Relaxed structures from a DFT study of La on Al's site at the top of the slip by 1/6[11-2] on (111) in Al (Fm-3m)

They can include metastable forms and reference structures, such as a clean host or a free molecule. Learned potentials proposed many of the starting structures, and made any amorphous part.

A guest at one site (Al119La), relaxed in r2SCAN with the slip held:
120
Lattice="8.4746 -4.8928 0 0 9.7857 0 -0.5367 1.3211 23.1766" pbc="T T T"
Al 5.651 -1.633 1.085
Al 1.413 0.815 1.085
Al 4.236 0.815 1.086
Al 7.065 0.816 1.083
Al 0 3.261 1.079
Al 2.825 3.262 1.086
Al 5.649 3.262 1.082
Al 1.412 5.71 1.083
Al 4.239 5.71 1.082
Al 7.06 5.709 1.083
Al 0 8.152 1.084
Al 2.824 8.156 1.082
Al 4.238 -0.816 3.372
Al 7.065 -0.817 3.374
Al -0.003 1.63 3.371
Al 2.823 1.631 3.374
Al 5.652 1.629 3.371
Al 1.413 4.079 3.373
Al 4.236 4.081 3.373
Al 7.061 4.076 3.371
Al 0.002 6.522 3.387
Al 2.825 6.527 3.373
Al 5.65 6.526 3.387
Al 1.41 8.968 3.372
Al 7.068 -2.441 5.683
Al 2.823 -0.01 5.664
Al 5.66 -0.006 5.663
Al 7.058 2.446 5.672
Al 1.404 2.451 5.664
Al 4.245 2.451 5.66
Al 0.004 4.884 5.682
Al 2.825 4.906 5.663
Al 5.647 4.889 5.673
Al 1.42 7.342 5.681
Al 4.232 7.346 5.68
Al -0.012 9.779 5.656
Al 1.35 0.78 7.905
Al 4.288 0.788 7.918
Al 2.827 3.32 7.916
Al 5.676 -1.638 7.983
Al 7.095 0.793 7.963
Al 0.041 3.246 8.037
Al 5.616 3.244 7.998
Al 1.419 5.735 7.982
Al 4.235 5.747 7.963
Al 7.026 5.694 7.956
Al -0.031 8.131 7.956
Al 2.83 8.197 8.037
Al 7.108 -0.833 10.33
Al -0.179 1.571 10.315
Al 5.815 1.594 10.3
Al 7.017 4.051 10.278
Al 4.288 4.239 10.298
Al 0.012 6.507 10.316
Al 5.642 6.543 10.318
Al 2.833 6.572 10.33
Al 1.272 8.845 10.318
Al 4.36 -0.903 10.386
Al 1.4 4.229 10.383
La 2.806 1.621 10.465
Al 7.959 -1.934 12.737
Al 0.88 0.507 12.748
Al 5.045 2.913 12.666
Al 7.91 2.959 12.697
Al 6.518 5.371 12.696
Al 2.304 7.86 12.739
Al 5.156 -1.991 12.795
Al 6.544 0.482 12.758
Al 3.69 5.428 12.757
Al 0.854 5.463 12.793
Al 3.785 0.392 12.965
Al 2.234 3.081 12.966
Al 7.936 -3.575 15.047
Al 6.527 3.768 15.032
Al 0.872 8.66 15.048
Al 3.696 -1.169 15.128
Al 6.527 -1.136 15.085
Al 2.287 1.319 15.139
Al 5.142 1.335 15.098
Al 7.93 1.335 15.078
Al 0.836 3.786 15.128
Al 3.729 3.787 15.1
Al 2.28 6.221 15.085
Al 5.12 6.201 15.079
Al 6.528 -2.76 17.377
Al 2.281 -0.323 17.386
Al 5.114 -0.31 17.382
Al 7.924 -0.296 17.399
Al 0.862 2.136 17.386
Al 3.708 2.14 17.391
Al 6.533 2.151 17.385
Al 2.288 4.585 17.383
Al 5.13 4.583 17.385
Al 7.935 4.581 17.356
Al 0.874 7.033 17.377
Al 3.705 7.011 17.398
Al 5.114 -1.941 19.676
Al 7.932 -1.94 19.681
Al 0.872 0.504 19.675
Al 3.701 0.505 19.672
Al 6.525 0.509 19.68
Al 2.287 2.953 19.671
Al 5.117 2.953 19.681
Al 7.939 2.955 19.675
Al 0.877 5.401 19.679
Al 3.703 5.395 19.679
Al 6.527 5.398 19.677
Al 2.287 7.84 19.681
Al 7.935 -3.573 21.972
Al 3.701 -1.127 21.968
Al 6.524 -1.123 21.968
Al 2.286 1.32 21.964
Al 5.114 1.322 21.972
Al 7.939 1.323 21.965
Al 0.874 3.768 21.968
Al 3.702 3.766 21.968
Al 6.529 3.769 21.966
Al 2.289 6.214 21.97
Al 5.114 6.214 21.965
Al 0.875 8.66 21.969

A guest at one site (Al119La), relaxed in r2SCAN with the slip held:
120
Lattice="8.4746 -4.8928 0 0 9.7857 0 -0.5367 1.3211 23.1766" pbc="T T T"
Al 5.651 -1.631 1.066
Al 1.412 0.816 1.067
Al 4.239 0.814 1.066
Al 7.062 0.815 1.073
Al 0.001 3.264 1.067
Al 2.824 3.265 1.068
Al 5.649 3.261 1.065
Al 1.413 5.71 1.065
Al 4.237 5.707 1.073
Al 7.061 5.707 1.065
Al -0.002 8.154 1.065
Al 2.827 8.154 1.067
Al 4.243 -0.819 3.356
Al 7.059 -0.817 3.364
Al -0.006 1.636 3.353
Al 2.832 1.636 3.353
Al 5.648 1.635 3.362
Al 1.412 4.084 3.357
Al 4.239 4.074 3.362
Al 7.055 4.073 3.351
Al 0.006 6.522 3.362
Al 2.822 6.521 3.364
Al 5.651 6.529 3.363
Al 1.413 8.961 3.353
Al 2.868 -0.023 5.619
Al 1.414 2.496 5.619
Al -0.047 9.759 5.61
Al 7.079 -2.448 5.683
Al 5.666 -0.006 5.665
Al 4.222 2.438 5.687
Al 7.045 2.431 5.655
Al -0.001 4.912 5.665
Al 2.828 4.908 5.664
Al 5.627 4.886 5.654
Al 4.254 7.329 5.665
Al 1.418 7.354 5.684
Al 5.633 -1.609 8.001
Al 4.382 0.848 8.013
Al 7.062 0.811 7.998
Al 5.67 3.274 7.982
Al -0.088 3.381 8.008
Al 2.924 3.371 8.011
Al 1.424 5.683 8.002
Al 4.233 5.711 7.998
Al 6.902 5.746 7.971
Al -0.047 7.997 7.973
Al 2.883 8.019 8.009
La 1.394 0.805 8.185
Al 7.127 4.113 10.245
Al 4.16 -0.767 10.322
Al 5.732 1.674 10.349
Al 1.417 3.986 10.321
Al 4.317 4.127 10.348
Al 0.005 6.438 10.335
Al 5.577 6.571 10.334
Al 6.997 -0.808 10.385
Al 2.8 6.465 10.385
Al 2.992 1.728 10.549
Al -0.136 1.68 10.582
Al 1.386 8.827 10.581
Al 5.116 -1.938 12.743
Al 5.093 2.94 12.739
Al 7.941 2.96 12.692
Al 0.881 5.4 12.743
Al 6.535 5.396 12.692
Al 7.915 -1.892 12.835
Al 3.703 0.463 12.808
Al 6.522 0.523 12.762
Al 2.254 2.977 12.81
Al 3.713 5.388 12.762
Al 2.319 7.801 12.834
Al 0.89 0.513 12.854
Al 6.527 3.769 15.034
Al 7.919 -3.571 15.084
Al 3.709 -1.135 15.096
Al 6.509 -1.112 15.093
Al 2.297 1.326 15.101
Al 5.119 1.331 15.075
Al 7.939 1.329 15.057
Al 0.871 3.78 15.097
Al 3.713 3.768 15.075
Al 2.291 6.193 15.093
Al 5.12 6.211 15.056
Al 0.867 8.643 15.084
Al 6.519 -2.755 17.373
Al 2.287 -0.313 17.37
Al 5.114 -0.306 17.377
Al 7.936 -0.302 17.373
Al 0.872 2.137 17.37
Al 3.706 2.14 17.374
Al 6.527 2.141 17.359
Al 2.292 4.58 17.377
Al 5.116 4.582 17.361
Al 7.933 4.581 17.365
Al 0.874 7.024 17.373
Al 3.704 7.023 17.371
Al 5.112 -1.939 19.664
Al 7.936 -1.94 19.664
Al 0.873 0.504 19.661
Al 3.701 0.507 19.667
Al 6.526 0.509 19.662
Al 2.29 2.95 19.665
Al 5.117 2.954 19.661
Al 7.936 2.952 19.664
Al 0.876 5.399 19.665
Al 3.703 5.397 19.662
Al 6.522 5.397 19.665
Al 2.288 7.843 19.663
Al 6.525 -1.125 21.948
Al 6.524 3.766 21.95
Al 2.29 6.215 21.949
Al 7.938 -3.573 21.951
Al 3.702 -1.128 21.951
Al 2.287 1.32 21.955
Al 5.115 1.322 21.95
Al 7.937 1.323 21.951
Al 0.876 3.768 21.954
Al 3.7 3.768 21.951
Al 5.112 6.213 21.95
Al 0.876 8.661 21.951

A guest at one site (Al119La), relaxed in r2SCAN with the slip held:
120
Lattice="8.4746 -4.8928 0 0 9.7857 0 -0.5367 1.3211 23.1766" pbc="T T T"
Al 1.412 0.802 1.025
Al 4.256 0.805 1.038
Al -0.01 3.268 1.025
Al 2.837 3.269 1.026
Al 1.413 5.731 1.038
Al 7.043 5.697 1.037
Al 5.655 -1.631 1.067
Al 7.063 0.81 1.066
Al 5.645 3.264 1.066
Al 4.236 5.704 1.065
Al 0.003 8.158 1.066
Al 2.82 8.158 1.066
Al -0.072 1.59 3.254
Al 2.895 1.592 3.253
Al 1.414 4.158 3.253
Al 4.268 -0.834 3.366
Al 7.1 -0.836 3.405
Al 5.681 1.613 3.365
Al 4.203 4.058 3.402
Al 7.03 4.059 3.366
Al 5.618 6.505 3.365
Al -0.001 6.559 3.365
Al 2.825 6.558 3.364
Al 1.412 9.013 3.407
Al 6.913 -2.447 5.715
Al 2.896 -0.129 5.716
Al 5.648 0 5.713
La 1.415 2.448 5.723
Al 4.387 2.449 5.712
Al 7.062 2.446 5.717
Al 5.65 4.893 5.713
Al -0.075 5.02 5.715
Al 2.902 5.021 5.71
Al 1.412 7.338 5.713
Al 4.237 7.339 5.717
Al -0.074 9.657 5.719
Al 4.194 0.839 8.022
Al 1.412 5.66 8.021
Al 7.103 5.731 8.019
Al 5.615 -1.61 8.058
Al 7.025 0.835 8.061
Al 5.685 3.282 8.06
Al 4.273 5.729 8.059
Al 0 8.116 8.06
Al 2.824 8.114 8.062
Al 1.411 0.728 8.188
Al -0.075 3.304 8.188
Al 2.905 3.308 8.188
Al 4.232 -0.811 10.366
Al 7.037 -0.808 10.407
Al -0.012 1.623 10.419
Al 2.834 1.626 10.417
Al 5.649 1.629 10.371
Al 1.414 4.089 10.419
Al 4.266 4.094 10.402
Al 7.067 4.079 10.363
Al 0.001 6.518 10.367
Al 2.823 6.525 10.372
Al 5.655 6.527 10.362
Al 1.406 8.944 10.407
Al 5.115 -1.939 12.746
Al 7.941 2.954 12.747
Al 6.519 5.395 12.744
Al 7.932 -1.936 12.766
Al 0.877 0.497 12.766
Al 3.704 0.496 12.763
Al 6.52 0.52 12.767
Al 2.289 2.952 12.769
Al 5.116 2.951 12.76
Al 0.869 5.407 12.764
Al 3.701 5.401 12.761
Al 2.297 7.834 12.767
Al 7.935 -3.573 15.058
Al 3.702 -1.127 15.06
Al 6.52 -1.124 15.061
Al 2.289 1.32 15.059
Al 5.115 1.322 15.063
Al 7.938 1.324 15.062
Al 0.875 3.769 15.059
Al 3.703 3.769 15.059
Al 6.526 3.768 15.055
Al 2.29 6.213 15.062
Al 5.112 6.214 15.056
Al 0.875 8.656 15.062
Al 6.526 2.139 17.348
Al 5.116 4.584 17.348
Al 3.702 7.029 17.349
Al 6.521 -2.758 17.353
Al 2.289 -0.311 17.35
Al 5.112 -0.309 17.35
Al 7.936 -0.31 17.352
Al 0.874 2.135 17.351
Al 3.703 2.137 17.354
Al 2.29 4.582 17.352
Al 7.936 4.582 17.351
Al 0.876 7.031 17.352
Al 5.111 -1.941 19.64
Al 7.937 -1.943 19.642
Al 0.875 0.507 19.641
Al 3.702 0.502 19.64
Al 6.525 0.506 19.639
Al 2.289 2.951 19.645
Al 5.116 2.953 19.641
Al 7.936 2.955 19.641
Al 0.876 5.401 19.644
Al 3.7 5.399 19.642
Al 6.524 5.395 19.64
Al 2.291 7.847 19.64
Al 7.932 -3.575 21.927
Al 3.701 -1.126 21.945
Al 6.521 -1.129 21.927
Al 2.292 1.318 21.929
Al 5.118 1.318 21.93
Al 7.938 1.327 21.929
Al 0.875 3.768 21.922
Al 3.706 3.765 21.929
Al 6.526 3.767 21.946
Al 2.289 6.221 21.93
Al 5.108 6.211 21.93
Al 0.875 8.667 21.928

A guest at one site (Al119La), relaxed in r2SCAN with the slip held:
120
Lattice="8.4746 -4.8928 0 0 9.7857 0 -0.5367 1.3211 23.1766" pbc="T T T"
Al 1.338 0.773 0.944
Al 4.311 0.773 0.944
Al 2.825 3.348 0.944
Al 5.682 -1.65 1.056
Al 7.095 0.796 1.057
Al 0.037 3.241 1.095
Al 5.615 3.242 1.095
Al 8.442 3.243 1.059
Al 1.412 5.745 1.056
Al 4.237 5.745 1.055
Al 7.03 5.69 1.057
Al 2.824 8.197 1.097
Al 8.326 -3.264 3.404
Al 4.31 -0.943 3.403
Al 7.061 -0.816 3.403
La 2.826 1.631 3.406
Al 5.799 1.632 3.404
Al 7.062 4.078 3.405
Al 1.339 4.205 3.402
Al 4.313 4.206 3.401
Al 0 6.524 3.405
Al 2.824 6.523 3.404
Al 5.649 6.524 3.404
Al 1.336 8.843 3.408
Al 5.612 0.022 5.715
Al 2.826 4.849 5.713
Al 0.036 9.805 5.718
Al 7.03 -2.428 5.753
Al 7.094 2.466 5.755
Al -0.032 4.912 5.752
Al 5.683 4.911 5.753
Al 1.412 7.304 5.755
Al 4.238 7.303 5.753
Al 2.822 -0.085 5.87
Al 1.338 2.486 5.869
Al 4.314 2.49 5.87
Al 5.647 -1.627 8.054
Al 1.401 0.808 8.097
Al 4.248 0.81 8.097
Al 7.057 0.816 8.053
Al -0.02 3.273 8.085
Al 2.826 3.274 8.098
Al 5.67 3.274 8.088
Al 1.415 5.705 8.054
Al 4.235 5.704 8.054
Al 7.067 5.708 8.053
Al 2.825 8.132 8.086
Al 0.002 8.159 8.054
Al 4.235 -0.819 10.377
Al 7.055 -0.811 10.379
Al -0.006 1.632 10.377
Al 2.826 1.631 10.386
Al 5.656 1.635 10.38
Al 1.409 4.078 10.377
Al 4.243 4.081 10.381
Al 7.07 4.083 10.374
Al -0.001 6.525 10.358
Al 2.825 6.515 10.379
Al 5.651 6.522 10.357
Al 1.41 8.963 10.378
Al 5.114 -1.944 12.74
Al 7.936 -1.94 12.747
Al 0.875 0.506 12.745
Al 3.703 0.504 12.744
Al 6.529 0.505 12.75
Al 2.288 2.955 12.744
Al 5.112 2.951 12.747
Al 7.938 2.95 12.74
Al 0.875 5.402 12.742
Al 3.7 5.399 12.749
Al 6.522 5.399 12.742
Al 2.288 7.843 12.748
Al 7.933 -3.574 15.046
Al 3.702 -1.126 15.044
Al 6.525 -1.125 15.043
Al 2.287 1.32 15.045
Al 5.116 1.321 15.047
Al 7.94 1.323 15.042
Al 0.874 3.769 15.045
Al 3.701 3.767 15.047
Al 6.528 3.768 15.04
Al 2.288 6.216 15.044
Al 5.114 6.213 15.043
Al 0.873 8.66 15.045
Al 6.523 -2.757 17.333
Al 2.288 -0.309 17.332
Al 5.115 -0.313 17.332
Al 7.937 -0.31 17.331
Al 0.874 2.134 17.334
Al 3.701 2.135 17.337
Al 6.528 2.137 17.332
Al 2.288 4.586 17.336
Al 5.113 4.584 17.332
Al 7.936 4.58 17.331
Al 0.875 7.032 17.333
Al 3.703 7.032 17.332
Al 5.113 -1.942 19.639
Al 7.933 -1.945 19.622
Al 0.87 0.503 19.621
Al 3.706 0.502 19.623
Al 6.531 0.502 19.622
Al 5.118 2.949 19.623
Al 2.287 2.953 19.615
Al 7.938 2.952 19.639
Al 0.877 5.405 19.623
Al 3.701 5.405 19.623
Al 6.52 5.395 19.623
Al 2.288 7.852 19.621
Al 7.918 -3.583 21.903
Al 3.696 -1.122 21.933
Al 6.531 -1.125 21.934
Al 2.288 1.308 21.892
Al 5.133 1.31 21.903
Al 7.939 1.316 21.933
Al 0.865 3.774 21.893
Al 3.712 3.775 21.892
Al 6.52 3.769 21.933
Al 2.288 6.237 21.903
Al 5.111 6.209 21.933
Al 0.88 8.663 21.933

A guest at one site (Al119La), relaxed in r2SCAN with the slip held:
120
Lattice="8.4746 -4.8928 0 0 9.7857 0 -0.5367 1.3211 23.1766" pbc="T T T"
Al 5.65 -1.631 1.099
Al 8.403 -1.502 1.099
La 1.411 0.814 1.089
Al 4.386 0.817 1.101
Al 7.062 0.815 1.1
Al 8.4 3.133 1.103
Al 5.65 3.262 1.099
Al 2.9 3.39 1.097
Al 1.413 5.708 1.1
Al 4.237 5.708 1.1
Al 6.913 5.708 1.1
Al 2.899 8.027 1.101
Al 4.201 -0.796 3.409
Al 7.031 -0.797 3.446
Al 5.682 1.649 3.447
Al 1.413 4.036 3.408
Al 4.269 4.097 3.445
Al 7.098 4.097 3.409
Al -0.001 6.488 3.448
Al 2.826 6.488 3.447
Al 5.617 6.542 3.446
Al -0.073 1.672 3.556
Al 2.899 1.673 3.557
Al 1.412 8.885 3.556
Al 5.645 -0.001 5.746
Al 7.064 2.45 5.747
Al 0.004 4.89 5.747
Al 2.821 4.89 5.747
Al 5.654 4.892 5.747
Al 4.236 7.344 5.747
Al 7.044 -2.434 5.776
Al 2.836 -0.007 5.786
Al 1.412 2.46 5.787
Al 4.256 2.457 5.777
Al 1.413 7.317 5.776
Al -0.012 9.778 5.786
Al 7.062 0.816 8.044
Al 4.238 5.708 8.044
Al 5.644 -1.626 8.06
Al 1.413 0.815 8.067
Al 4.241 0.819 8.061
Al -0.004 3.265 8.06
Al 2.83 3.264 8.062
Al 5.655 3.266 8.059
Al 1.413 5.701 8.061
Al 7.057 5.711 8.059
Al 0 8.147 8.059
Al 2.824 8.149 8.059
Al 4.237 -0.815 10.36
Al 7.061 -0.813 10.358
Al 0 1.632 10.356
Al 2.827 1.634 10.359
Al 5.652 1.631 10.356
Al 1.412 4.076 10.36
Al 4.239 4.08 10.358
Al 7.063 4.077 10.36
Al -0.002 6.521 10.359
Al 2.825 6.521 10.357
Al 5.648 6.524 10.358
Al 1.412 8.968 10.356
Al 5.114 -1.94 12.725
Al 7.936 -1.94 12.728
Al 0.873 0.504 12.728
Al 3.703 0.505 12.729
Al 6.528 0.508 12.724
Al 2.288 2.951 12.729
Al 5.114 2.951 12.723
Al 7.936 2.951 12.728
Al 0.876 5.4 12.726
Al 3.701 5.398 12.725
Al 6.522 5.398 12.729
Al 2.29 7.844 12.726
Al 7.937 -3.574 15.026
Al 3.702 -1.128 15.023
Al 6.525 -1.125 15.023
Al 2.289 1.319 15.027
Al 5.115 1.321 15.023
Al 7.937 1.323 15.024
Al 0.876 3.771 15.027
Al 3.7 3.768 15.023
Al 6.524 3.765 15.023
Al 2.29 6.216 15.022
Al 5.111 6.214 15.024
Al 0.876 8.662 15.024
Al 6.521 -2.759 17.313
Al 2.293 -0.313 17.314
Al 5.118 -0.313 17.314
Al 7.939 -0.304 17.314
Al 0.875 2.137 17.306
Al 3.705 2.134 17.313
Al 6.525 2.136 17.331
Al 2.288 4.589 17.314
Al 5.108 4.579 17.314
Al 7.933 4.58 17.312
Al 0.876 7.036 17.313
Al 3.7 7.029 17.33
Al 5.118 -1.94 19.629
Al 7.927 -1.933 19.585
Al 0.876 0.491 19.584
Al 3.722 0.493 19.596
Al 6.527 0.501 19.628
Al 2.3 2.96 19.585
Al 5.108 2.953 19.628
Al 7.941 2.955 19.628
Al 0.876 5.424 19.596
Al 3.699 5.394 19.628
Al 6.504 5.386 19.596
Al 2.284 7.848 19.627
Al 2.365 1.277 21.808
Al 0.876 3.857 21.808
Al 7.861 6.17 21.808
Al 3.734 -1.144 21.926
Al 5.147 1.301 21.926
Al 7.937 1.358 21.926
Al 6.492 3.748 21.928
Al 5.08 6.195 21.926
Al 2.288 6.251 21.924
Al 6.563 -1.146 21.964
Al 3.664 3.747 21.963
Al 0.875 8.703 21.966
